Relaxed structures: Fm-3m KBr(100) on Pbam Ca2SnO4(010)

5 cells of KBr(100) on 6 of Ca2SnO4(010), with [001] along [101]; the film is strained by +4.3% and +0.9% in the plane and −0.4% along its normal. The learned potential PET-MAD placed the film on the substrate, for up to three pairs of terminations. DFT then relaxed up to 6 Å on each side of the interface, with the rest of the substrate held and the rest of the film rigid, and the same atoms of each slab alone.

The interface (30 Br, 48 Ca, 30 K, 96 O and 24 Sn atoms), relaxed in r2SCAN+rVV10:
228
Lattice="3.2679 5.7479 0 -16.3396 5.7479 0 0 0 50.4" pbc="T T F"
O -8.172 3.879 6.975
O -4.905 3.879 6.975
O -1.637 3.879 6.975
O 1.631 3.879 6.975
O -11.44 9.627 6.975
O -8.172 9.627 6.975
Ca -13.074 5.237 7.212
Ca -9.806 5.237 7.212
Ca -6.538 5.237 7.212
Ca -3.27 5.237 7.212
Ca -0.002 5.237 7.212
Ca -13.074 10.985 7.212
O -3.268 1.515 8.28
O 0 1.515 8.28
O -13.072 7.263 8.28
O -9.804 7.263 8.28
O -6.536 7.263 8.28
O -3.268 7.263 8.28
Sn -4.902 2.851 8.711
Sn -1.634 2.851 8.711
Sn -14.706 8.599 8.711
Sn -11.438 8.599 8.711
Sn -8.17 8.599 8.711
Sn -4.902 8.599 8.711
O -9.804 4.139 9.291
O -6.537 4.139 9.291
O -3.269 4.139 9.291
O -0.001 4.139 9.291
O -13.072 9.887 9.291
O -9.804 9.887 9.291
Ca 0.001 0.41 10.532
Ca -13.071 6.158 10.532
Ca -9.803 6.158 10.532
Ca -6.535 6.158 10.532
Ca -3.267 6.158 10.532
Ca 0.001 6.158 10.532
O -4.902 2.075 10.593
O -1.634 2.075 10.593
O -14.706 7.823 10.593
O -11.438 7.823 10.593
O -8.17 7.823 10.593
O -4.902 7.823 10.593
O -11.439 4.96 11.709
O -8.171 4.96 11.709
O -4.903 4.96 11.709
O -1.635 4.96 11.709
O 1.633 4.96 11.709
O -11.439 10.708 11.709
Ca -6.536 3.277 11.806
Ca -3.268 3.277 11.806
Ca 0 3.277 11.806
Ca -13.072 9.024 11.806
Ca -9.804 9.024 11.806
Ca -6.536 9.024 11.806
O -3.268 1.305 13.089
O 0 1.305 13.089
O -13.072 7.053 13.089
O -9.804 7.053 13.089
O -6.536 7.053 13.089
O -3.268 7.053 13.089
Sn -14.706 5.748 13.564
Sn -11.438 5.748 13.564
Sn -8.17 5.748 13.564
Sn -4.902 5.748 13.564
Sn -1.634 5.748 13.564
Sn 1.634 5.748 13.564
O -9.804 4.443 14.04
O -6.536 4.443 14.04
O -3.268 4.443 14.04
O 0 4.443 14.04
O -13.072 10.191 14.04
O -9.804 10.191 14.04
Ca -6.536 2.471 15.323
Ca -3.268 2.471 15.323
Ca 0 2.471 15.323
Ca -13.072 8.219 15.323
Ca -9.804 8.219 15.323
Ca -6.536 8.219 15.323
O -1.634 0.786 15.435
O -14.706 6.534 15.435
O -11.438 6.534 15.435
O -8.17 6.534 15.435
O -4.902 6.534 15.435
O -1.634 6.534 15.435
O -8.17 3.66 16.534
O -4.902 3.66 16.534
O -1.634 3.66 16.534
O 1.634 3.66 16.534
O -11.438 9.408 16.534
O -8.17 9.408 16.534
Ca -13.072 5.345 16.646
Ca -9.804 5.345 16.646
Ca -6.536 5.345 16.646
Ca -3.268 5.345 16.646
Ca 0 5.345 16.646
Ca -13.072 11.093 16.646
O -3.268 1.569 17.929
O 0 1.569 17.929
O -13.072 7.317 17.929
O -9.804 7.317 17.929
O -6.536 7.317 17.929
O -3.268 7.317 17.929
Sn -8.17 2.874 18.405
Sn -4.902 2.874 18.405
Sn -1.634 2.874 18.405
Sn 1.634 2.874 18.405
Sn -11.438 8.622 18.405
Sn -8.17 8.622 18.405
O -9.804 4.179 18.88
O -6.536 4.179 18.88
O -3.268 4.179 18.88
O 0 4.179 18.88
O -13.072 9.927 18.88
O -9.804 9.927 18.88
Ca -0.002 0.418 20.167
Ca -6.534 6.149 20.183
Ca -13.068 6.17 20.17
Ca -9.796 6.157 20.183
Ca -3.271 6.151 20.183
Ca -0.008 6.16 20.176
O -4.909 2.091 20.267
O -1.639 2.094 20.265
O -14.704 7.843 20.264
O -11.431 7.841 20.265
O -8.163 7.838 20.267
O -4.905 7.836 20.27
Ca -0.002 3.291 21.438
O -8.167 4.948 21.407
O -11.425 4.97 21.385
O -4.91 4.958 21.404
O -1.644 4.962 21.392
O 1.629 4.967 21.361
Ca -13.069 9.053 21.425
Ca -9.802 9.057 21.408
O -11.431 10.725 21.36
Ca -6.535 3.272 21.461
Ca -3.269 3.28 21.454
Ca -6.538 9.031 21.45
O -3.283 1.281 22.708
O -0.004 1.286 22.688
O -13.066 7.047 22.687
O -9.777 7.031 22.691
O -6.536 7.033 22.749
O -3.277 7.032 22.746
Sn 1.63 5.734 23.239
Sn -14.712 5.762 23.238
Sn -8.166 5.724 23.282
Sn -4.894 5.724 23.285
Sn -1.625 5.726 23.277
Sn -11.445 5.77 23.256
O -9.834 4.423 23.739
O -6.545 4.396 23.73
O -3.265 4.394 23.707
O 0.019 4.388 23.68
O -13.054 10.165 23.65
O -9.807 10.194 23.665
Ca -9.764 8.203 24.712
Ca -0.017 2.389 24.813
Ca -13.077 8.194 24.793
Ca -6.539 8.165 24.832
Ca -6.539 2.417 24.86
Ca -3.275 2.425 24.851
O -1.652 0.949 24.992
O -14.696 6.734 25.012
O -11.414 6.795 25.011
O -8.175 6.671 25.07
O -4.905 6.651 25.074
O -1.629 6.667 25.051
K -10.091 5.758 26.946
K -6.574 5.783 27.019
K -3.108 5.86 27.073
K 0.662 5.834 27.166
Br -8.382 3.107 27.329
Br -4.816 3.166 27.297
Br -1.195 3.271 27.291
K -14.409 5.723 27.335
Br -8.864 9.04 27.295
Br -13.358 9.12 27.523
K -6.534 3.1 30.23
Br -4.921 5.99 30.201
Br -9.451 5.35 30.305
Br -0.408 6.701 30.318
K -7.786 8.189 30.323
K -2.043 3.838 30.388
Br 0.85 2.228 30.492
K 2.522 5.108 30.482
K -12.364 6.96 30.46
Br -10.716 9.814 30.487
K -3.613 1.421 33.622
K 0.962 2.57 33.622
Br -6.554 3.145 33.622
Br -1.979 4.295 33.622
K -9.496 4.869 33.622
Br 2.596 5.444 33.622
K -4.92 6.019 33.622
Br -12.437 6.594 33.622
Br -7.862 7.743 33.622
K -10.803 9.468 33.622
Br -3.613 1.421 36.883
Br 0.962 2.57 36.883
K -6.554 3.145 36.883
K -1.979 4.295 36.883
Br -9.496 4.869 36.883
K 2.596 5.444 36.883
Br -4.92 6.019 36.883
K -12.437 6.594 36.883
K -7.862 7.743 36.883
Br -10.803 9.468 36.883
Br -6.561 3.142 40.141
Br -1.985 4.292 40.141
Br 2.59 5.441 40.141
Br -12.443 6.591 40.141
Br -7.868 7.741 40.141
K -3.601 1.427 40.154
K 0.974 2.576 40.154
K -9.483 4.875 40.154
K -4.908 6.025 40.154
K -10.791 9.474 40.154
Br -3.613 1.415 43.411
Br 0.962 2.565 43.411
K -6.553 3.141 43.39
K -1.978 4.291 43.39
Br -9.495 4.864 43.411
K 2.597 5.441 43.39
Br -4.92 6.013 43.411
K -12.435 6.59 43.39
K -7.86 7.74 43.39
Br -10.803 9.462 43.411

The strained slab of Fm-3m KBr(100) alone (30 Br and 30 K atoms), relaxed in r2SCAN+rVV10:
60
Lattice="3.2679 5.7479 0 -16.3396 5.7479 0 0 0 30.24" pbc="T T F"
K -3.609 1.421 6.98
K 0.966 2.57 6.98
Br -6.551 3.146 6.961
Br -1.976 4.295 6.961
K -9.491 4.87 6.98
Br 2.599 5.445 6.961
K -4.916 6.019 6.98
Br -12.433 6.594 6.961
Br -7.858 7.744 6.961
K -10.798 9.468 6.98
Br -3.61 1.422 10.233
Br 0.965 2.571 10.233
K -6.55 3.146 10.224
K -1.975 4.296 10.224
Br -9.492 4.871 10.233
K 2.6 5.445 10.224
Br -4.917 6.02 10.233
K -12.432 6.595 10.224
K -7.857 7.744 10.224
Br -10.799 9.469 10.233
K -3.609 1.423 13.49
K 0.966 2.573 13.49
Br -6.551 3.148 13.49
Br -1.975 4.297 13.49
K -9.492 4.872 13.49
Br 2.6 5.447 13.49
K -4.917 6.022 13.49
Br -12.433 6.596 13.49
Br -7.858 7.746 13.49
K -10.799 9.47 13.49
Br -3.609 1.423 16.751
Br 0.966 2.573 16.751
K -6.551 3.148 16.751
K -1.975 4.297 16.751
Br -9.492 4.872 16.751
K 2.6 5.447 16.751
Br -4.917 6.022 16.751
K -12.433 6.596 16.751
K -7.858 7.746 16.751
Br -10.799 9.47 16.751
K -3.597 1.429 20.022
K 0.978 2.579 20.022
Br -6.557 3.145 20.009
Br -1.982 4.295 20.009
K -9.48 4.878 20.022
Br 2.594 5.444 20.009
K -4.905 6.028 20.022
Br -12.439 6.594 20.009
Br -7.864 7.743 20.009
K -10.787 9.476 20.022
Br -3.609 1.418 23.279
Br 0.966 2.567 23.279
K -6.549 3.144 23.258
K -1.974 4.294 23.258
Br -9.492 4.866 23.279
K 2.601 5.443 23.258
Br -4.917 6.016 23.279
K -12.432 6.593 23.258
K -7.857 7.742 23.258
Br -10.799 9.465 23.279

The interface (30 Br, 48 Ca, 30 K, 96 O and 24 Sn atoms), relaxed in r2SCAN+rVV10:
228
Lattice="3.2679 5.7479 0 -16.3396 5.7479 0 0 0 50.4" pbc="T T F"
O 0 1.084 6.895
O -13.072 6.832 6.895
O -9.804 6.832 6.895
O -6.536 6.832 6.895
O -3.268 6.832 6.895
O 0 6.832 6.895
Sn -14.707 5.712 7.507
Sn -11.439 5.712 7.507
Sn -8.171 5.712 7.507
Sn -4.903 5.712 7.507
Sn -1.635 5.712 7.507
Sn 1.633 5.712 7.507
O -9.804 4.421 7.874
O -6.536 4.421 7.874
O -3.268 4.421 7.874
O 0 4.421 7.874
O -13.072 10.169 7.874
O -9.804 10.169 7.874
Ca -6.536 2.467 9.077
Ca -3.268 2.467 9.077
Ca 0 2.467 9.077
Ca -13.072 8.215 9.077
Ca -9.804 8.215 9.077
Ca -6.536 8.215 9.077
O -1.635 0.795 9.332
O -14.707 6.543 9.332
O -11.439 6.543 9.332
O -8.171 6.543 9.332
O -4.903 6.543 9.332
O -1.636 6.543 9.332
O -8.172 3.655 10.343
O -4.904 3.655 10.343
O -1.636 3.655 10.343
O 1.632 3.655 10.343
O -11.44 9.403 10.343
O -8.172 9.403 10.343
Ca -13.073 5.342 10.529
Ca -9.805 5.342 10.529
Ca -6.537 5.342 10.529
Ca -3.269 5.342 10.529
Ca -0.001 5.342 10.529
Ca -13.073 11.09 10.529
O -3.268 1.569 11.775
O 0 1.569 11.775
O -13.072 7.317 11.775
O -9.804 7.317 11.775
O -6.536 7.317 11.775
O -3.268 7.317 11.775
Sn -8.17 2.874 12.217
Sn -4.902 2.874 12.217
Sn -1.634 2.874 12.217
Sn 1.634 2.874 12.217
Sn -11.438 8.622 12.217
Sn -8.17 8.622 12.217
O -9.804 4.179 12.692
O -6.536 4.179 12.692
O -3.268 4.179 12.692
O 0 4.179 12.692
O -13.072 9.927 12.692
O -9.804 9.927 12.692
Ca 0 0.403 13.976
Ca -13.072 6.151 13.976
Ca -9.804 6.151 13.976
Ca -6.536 6.151 13.976
Ca -3.268 6.151 13.976
Ca 0 6.151 13.976
O -4.902 2.088 14.087
O -1.634 2.088 14.087
O -14.706 7.836 14.087
O -11.438 7.836 14.087
O -8.17 7.836 14.087
O -4.902 7.836 14.087
O -11.438 4.962 15.187
O -8.17 4.962 15.187
O -4.902 4.962 15.187
O -1.634 4.962 15.187
O 1.634 4.962 15.187
O -11.438 10.71 15.187
Ca -6.536 3.277 15.298
Ca -3.268 3.277 15.298
Ca 0 3.277 15.298
Ca -13.072 9.024 15.298
Ca -9.804 9.024 15.298
Ca -6.536 9.024 15.298
O -3.268 1.305 16.582
O 0 1.305 16.582
O -13.072 7.053 16.582
O -9.804 7.053 16.582
O -6.536 7.053 16.582
O -3.268 7.053 16.582
Sn -14.706 5.748 17.057
Sn -11.438 5.748 17.057
Sn -8.17 5.748 17.057
Sn -4.902 5.748 17.057
Sn -1.634 5.748 17.057
Sn 1.634 5.748 17.057
O -9.804 4.443 17.532
O -6.536 4.443 17.532
O -3.268 4.443 17.532
O 0 4.443 17.532
O -13.072 10.191 17.532
O -9.804 10.191 17.532
Ca -6.536 2.471 18.816
Ca -3.268 2.471 18.816
Ca 0 2.471 18.816
Ca -13.072 8.219 18.816
Ca -9.804 8.219 18.816
Ca -6.536 8.219 18.816
O -1.634 0.786 18.927
O -14.706 6.534 18.927
O -11.438 6.534 18.927
O -8.17 6.534 18.927
O -4.902 6.534 18.927
O -1.634 6.534 18.927
O -8.168 3.659 20.026
O -4.904 3.664 20.023
O -1.637 3.666 20.008
O 1.635 3.661 19.995
O -11.436 9.408 20.006
O -8.169 9.405 20.016
Ca -13.072 5.345 20.123
Ca -9.803 5.343 20.128
Ca -6.533 5.348 20.141
Ca -0.001 5.349 20.122
Ca -3.268 5.351 20.14
Ca -13.074 11.094 20.117
O -3.268 1.588 21.407
O -0.006 1.579 21.391
O -13.073 7.326 21.401
O -9.806 7.326 21.415
O -6.533 7.331 21.437
O -3.262 7.334 21.435
Sn -8.158 2.884 21.898
Sn -4.891 2.893 21.898
Sn -1.635 2.893 21.878
Sn 1.623 2.878 21.858
Sn -11.446 8.628 21.87
Sn -8.172 8.626 21.882
O -9.811 4.195 22.345
O -3.26 4.205 22.348
O 0.01 4.192 22.321
O -13.081 9.934 22.328
O -9.812 9.938 22.34
O -6.529 4.201 22.358
Ca -0.021 0.427 23.609
Ca -13.101 6.185 23.628
Ca -9.82 6.197 23.627
Ca 0.016 6.168 23.611
Ca -6.521 6.193 23.67
Ca -3.236 6.188 23.672
O -14.72 7.886 23.745
O -1.624 2.149 23.759
O -4.875 2.163 23.796
O -11.454 7.893 23.766
O -8.188 7.901 23.788
O -4.892 7.907 23.802
Ca -9.822 3.548 24.758
Ca -6.515 3.532 24.83
Ca 0.021 3.463 24.844
O -1.583 5.073 24.844
Ca -13.098 9.242 24.774
Ca -9.841 9.279 24.787
Ca -3.223 3.514 24.856
O -11.467 5.1 24.878
O -8.169 5.087 24.86
O -4.869 5.084 24.896
O 1.626 5.081 24.881
O -11.477 10.829 24.858
K -0.295 5.718 27.127
K -8.628 5.933 27.238
K -12.78 11.375 27.181
Br -1.703 2.596 27.295
K -12.283 5.748 27.314
Br -14.298 8.335 27.311
K -4.605 5.856 27.377
Br -5.779 2.568 27.51
Br -10.551 8.544 27.528
Br -6.663 8.518 27.49
Br 0.876 4.8 30.34
Br -14.252 5.6 30.321
K -12.648 8.492 30.301
K -0.756 1.912 30.426
Br -9.662 6.1 30.405
K -8.07 9.015 30.413
K -6.764 4.401 30.547
Br -3.65 3.427 30.582
K -2.04 6.303 30.564
Br -5.136 7.284 30.585
Br -0.822 1.428 33.702
K -3.764 3.152 33.702
K 0.811 4.302 33.702
Br -6.705 4.877 33.702
K -14.221 5.452 33.702
Br -2.13 6.026 33.702
K -9.646 6.601 33.702
K -5.071 7.751 33.702
Br -12.587 8.326 33.702
Br -8.012 9.475 33.702
K -0.822 1.428 36.963
Br -3.764 3.152 36.963
Br 0.811 4.302 36.963
K -6.705 4.877 36.963
Br -14.221 5.452 36.963
K -2.13 6.026 36.963
Br -9.646 6.601 36.963
Br -5.071 7.751 36.963
K -12.587 8.326 36.963
K -8.012 9.475 36.963
Br -0.829 1.425 40.221
K -3.751 3.158 40.234
K 0.824 4.308 40.234
Br -6.711 4.874 40.221
K -14.209 5.458 40.234
Br -2.136 6.024 40.221
K -9.634 6.607 40.234
K -5.059 7.757 40.234
Br -12.593 8.323 40.221
Br -8.018 9.472 40.221
K -0.821 1.424 43.469
Br -3.764 3.147 43.491
Br 0.811 4.296 43.491
K -6.703 4.873 43.469
Br -14.221 5.446 43.491
K -2.128 6.023 43.469
Br -9.646 6.595 43.491
Br -5.071 7.745 43.491
K -12.586 8.322 43.469
K -8.011 9.472 43.469

The interface (30 Br, 48 Ca, 30 K, 96 O and 24 Sn atoms), relaxed in r2SCAN+rVV10:
228
Lattice="3.2679 5.7479 0 -16.3396 5.7479 0 0 0 50.4" pbc="T T F"
O -1.634 0.706 6.934
Ca -3.267 2.175 6.937
Ca 0.001 2.175 6.937
O -14.706 6.454 6.934
O -11.438 6.454 6.934
O -8.17 6.454 6.934
O -4.902 6.454 6.934
O -1.634 6.454 6.934
Ca -13.071 7.923 6.937
Ca -9.803 7.923 6.937
Ca -6.535 7.923 6.937
Ca -3.267 7.923 6.937
O -8.17 3.589 7.913
O -4.902 3.589 7.913
O -1.634 3.589 7.913
O 1.634 3.589 7.913
O -11.438 9.336 7.913
O -8.17 9.336 7.913
Ca -13.071 5.294 8.062
Ca -9.803 5.294 8.062
Ca -6.535 5.294 8.062
Ca -3.267 5.294 8.062
Ca 0.001 5.294 8.062
Ca -13.071 11.042 8.062
O -3.269 1.556 9.382
O -0.001 1.556 9.382
O -13.072 7.304 9.382
O -9.804 7.304 9.382
O -6.537 7.304 9.382
O -3.269 7.304 9.382
Sn -4.902 2.86 9.818
Sn -1.634 2.86 9.818
Sn -14.706 8.608 9.818
Sn -11.438 8.608 9.818
Sn -8.17 8.608 9.818
Sn -4.902 8.608 9.818
O -9.804 4.165 10.292
O -6.536 4.165 10.292
O -3.268 4.165 10.292
O 0 4.165 10.292
O -13.072 9.913 10.292
O -9.804 9.913 10.292
Ca 0 0.403 11.575
Ca -13.072 6.151 11.575
Ca -9.804 6.151 11.575
Ca -6.536 6.151 11.575
Ca -3.268 6.151 11.575
Ca 0 6.151 11.575
O -4.902 2.088 11.687
O -1.634 2.088 11.687
O -14.706 7.836 11.687
O -11.438 7.836 11.687
O -8.17 7.836 11.687
O -4.902 7.836 11.687
O -11.438 4.962 12.786
O -8.17 4.962 12.786
O -4.902 4.962 12.786
O -1.634 4.962 12.786
O 1.634 4.962 12.786
O -11.438 10.71 12.786
Ca -6.536 3.277 12.898
Ca -3.268 3.277 12.898
Ca 0 3.277 12.898
Ca -13.072 9.024 12.898
Ca -9.804 9.024 12.898
Ca -6.536 9.024 12.898
O -3.268 1.305 14.181
O 0 1.305 14.181
O -13.072 7.053 14.181
O -9.804 7.053 14.181
O -6.536 7.053 14.181
O -3.268 7.053 14.181
Sn -14.706 5.748 14.657
Sn -11.438 5.748 14.657
Sn -8.17 5.748 14.657
Sn -4.902 5.748 14.657
Sn -1.634 5.748 14.657
Sn 1.634 5.748 14.657
O -9.804 4.443 15.132
O -6.536 4.443 15.132
O -3.268 4.443 15.132
O 0 4.443 15.132
O -13.072 10.191 15.132
O -9.804 10.191 15.132
Ca -6.536 2.471 16.415
Ca -3.268 2.471 16.415
Ca 0 2.471 16.415
Ca -13.072 8.219 16.415
Ca -9.804 8.219 16.415
Ca -6.536 8.219 16.415
O -1.634 0.786 16.527
O -14.706 6.534 16.527
O -11.438 6.534 16.527
O -8.17 6.534 16.527
O -4.902 6.534 16.527
O -1.634 6.534 16.527
O -8.17 3.66 17.626
O -4.902 3.66 17.626
O -1.634 3.66 17.626
O 1.634 3.66 17.626
O -11.438 9.408 17.626
O -8.17 9.408 17.626
Ca -13.072 5.345 17.738
Ca -9.804 5.345 17.738
Ca -6.536 5.345 17.738
Ca -3.268 5.345 17.738
Ca 0 5.345 17.738
Ca -13.072 11.093 17.738
O -3.268 1.569 19.022
O 0 1.569 19.022
O -13.072 7.317 19.022
O -9.804 7.317 19.022
O -6.536 7.317 19.022
O -3.268 7.317 19.022
Sn -8.17 2.874 19.497
Sn -4.902 2.874 19.497
Sn -1.634 2.874 19.497
Sn 1.634 2.874 19.497
Sn -11.438 8.622 19.497
Sn -8.17 8.622 19.497
O -6.549 4.178 19.936
O -3.262 4.179 19.935
O -13.076 9.928 19.936
O -9.794 9.925 19.936
O -9.808 4.177 19.958
O 0.007 4.181 19.963
Ca -0.015 0.417 21.202
Ca -13.048 6.137 21.192
Ca -9.81 6.129 21.23
Ca -6.556 6.153 21.177
Ca -3.254 6.156 21.179
Ca 0.006 6.164 21.24
O -4.903 2.097 21.361
O -1.634 2.107 21.368
O -14.681 7.847 21.381
O -11.435 7.832 21.377
O -8.187 7.835 21.378
O -4.906 7.842 21.366
O -4.914 4.956 22.289
O -11.449 10.687 22.31
O -8.157 4.999 22.437
O -1.634 4.986 22.418
O -11.443 4.938 22.461
O 1.66 4.985 22.483
Ca -6.538 3.281 22.6
Ca -3.261 3.291 22.59
Ca 0.006 3.332 22.618
Ca -9.816 8.98 22.639
Ca -6.521 9.019 22.617
Ca -13.078 9.017 22.669
O 0.023 1.359 23.734
O -3.307 1.34 23.816
O -3.303 7.047 23.788
O -13.025 7.018 23.898
O -6.516 7.044 23.864
Sn -14.702 5.829 24.088
Sn -4.903 5.763 24.107
O -9.845 7.015 24.062
Sn -8.138 5.75 24.324
Sn -1.659 5.811 24.266
Sn 1.639 5.889 24.303
Sn -11.445 5.633 24.361
O -9.73 4.453 24.713
O -6.441 4.534 24.745
O -3.317 4.564 24.675
O -9.938 10.254 24.69
O -0.007 4.674 24.816
O -13.001 10.525 24.884
K -10.353 8.358 26.539
K -8.971 3.18 26.831
K -4.296 3.569 26.838
Br -1.664 1.387 26.894
Br -7.801 6.415 27.016
Br -2.41 6.492 27.038
Br -11.591 5.383 27.199
K 0.021 4.216 27.323
K -15.18 5.66 27.428
Br -13.558 8.537 27.478
Br -4.467 3.861 30.221
Br -5.662 8.579 30.236
K -7.417 5.772 30.325
K -1.621 1.965 30.414
K -11.853 4.641 30.394
K -2.818 6.723 30.351
Br -10.225 7.544 30.412
Br 0 4.872 30.469
Br -15.039 6.05 30.521
K -13.301 8.875 30.531
Br -1.514 2.17 33.655
K -4.455 3.895 33.655
Br -11.972 4.469 33.655
K 0.12 5.044 33.655
Br -7.396 5.619 33.655
K -14.913 6.194 33.655
Br -2.821 6.769 33.655
K -10.338 7.343 33.655
K -5.763 8.493 33.655
Br -13.279 9.068 33.655
K -1.514 2.17 36.916
Br -4.455 3.895 36.916
K -11.972 4.469 36.916
Br 0.12 5.044 36.916
K -7.396 5.619 36.916
Br -14.913 6.194 36.916
K -2.821 6.769 36.916
Br -10.338 7.343 36.916
Br -5.763 8.493 36.916
K -13.279 9.068 36.916
Br -1.52 2.167 40.174
K -4.443 3.901 40.187
Br -11.978 4.467 40.174
K 0.132 5.05 40.187
Br -7.403 5.616 40.174
K -14.901 6.2 40.187
Br -2.828 6.766 40.174
K -10.326 7.349 40.187
K -5.75 8.499 40.187
Br -13.285 9.065 40.174
K -1.513 2.167 43.422
Br -4.455 3.889 43.444
K -11.97 4.466 43.422
Br 0.12 5.038 43.444
K -7.395 5.615 43.422
Br -14.913 6.188 43.444
K -2.82 6.765 43.422
Br -10.338 7.338 43.444
Br -5.763 8.487 43.444
K -13.277 9.064 43.422
